Relaxed surfaces of TiSnO4 (I41md)

Miller indices refer to the conventional cell with roughly a = 6.6 Å, c = 6.1 Å. A slab's termination, or an adsorbate's site, needn't be the most stable one. Unless it was free, the lattice is the bulk crystal's, which may come from another functional.

A (100) slab (32 O, 8 Sn and 8 Ti atoms), relaxed in r2SCAN:
48
Lattice="6.1766 0 0 0 6.6173 0 0 0 27.2271" pbc="T T F"
O 0.063 3.309 7.191
O 2.976 3.309 7.29
Ti 1.468 3.309 8.256
O 4.669 1.221 8.422
Sn 4.628 3.309 8.416
O 4.669 5.396 8.422
O 1.459 1.248 8.497
O 1.459 5.37 8.497
Sn 3.062 0 8.754
Ti 6.175 0 8.848
O 6.172 3.309 9.794
O 3.106 3.309 9.899
O 6.114 0 10.633
O 3.141 0 10.726
Ti 3.099 3.309 11.694
Sn 6.152 3.309 11.8
O 1.592 2.029 11.903
O 1.592 4.588 11.903
Sn 1.544 0 12.019
O 4.553 1.991 11.95
O 4.553 4.627 11.95
Ti 4.603 0 12.169
O 6.094 0 13.24
O 3.135 0 13.327
O 0.046 3.309 13.9
O 3.006 3.309 13.987
Ti 1.514 3.309 15.058
Sn 4.632 3.309 15.208
O 1.465 1.318 15.277
O 4.68 1.28 15.324
O 1.465 5.299 15.277
O 4.68 5.338 15.324
Sn 3.064 0 15.427
Ti 0.01 0 15.533
O 0.053 3.309 16.501
O 3.026 3.309 16.594
O 0.018 0 17.328
O 3.083 0 17.433
Ti 3.087 3.309 18.379
Sn 6.15 3.309 18.474
O 4.547 2.061 18.73
O 4.547 4.556 18.73
Sn 1.539 0 18.811
O 1.58 2.087 18.806
O 1.58 4.53 18.806
Ti 4.556 0 18.971
O 6.065 0 19.937
O 3.152 0 20.036

A (110) slab (24 O, 6 Sn and 6 Ti atoms), relaxed in r2SCAN:
36
Lattice="5.6064 0 0 -2.204 5.155 0 0 0 28.2371" pbc="T T F"
O 3.179 1.723 7.284
O -0.868 4.198 7.254
Ti 4.346 2.741 8.238
Sn 2.754 0.044 8.285
O 0.634 3.271 8.988
O 4.516 0.75 9.154
O 1.577 0.732 9.737
O 3.396 3.417 9.683
Ti 5.491 0.096 10.597
Sn 1.69 2.605 10.573
O 0.019 1.798 11.477
O 1.803 4.445 11.496
O 2.839 1.768 12.035
O -0.995 4.466 12.057
Ti 2.718 0.047 12.942
Sn 4.475 2.618 12.966
O 4.367 0.76 13.82
O 0.555 3.434 13.867
O 1.657 0.856 14.37
O 3.265 3.337 14.418
Sn 5.577 0.041 15.271
Ti 1.616 2.625 15.295
O 0.107 1.888 16.18
O 1.737 4.346 16.202
O 2.905 1.868 16.742
O -1.083 4.375 16.76
Ti 4.389 2.674 17.64
Sn 2.792 0.028 17.664
O 0.475 3.309 18.5
O 4.498 0.839 18.554
O 3.414 3.327 19.084
O 1.736 0.693 19.249
Ti 5.448 0.163 19.999
Sn 1.652 2.622 19.952
O 0.234 1.62 20.983
O 2.077 4.301 20.953
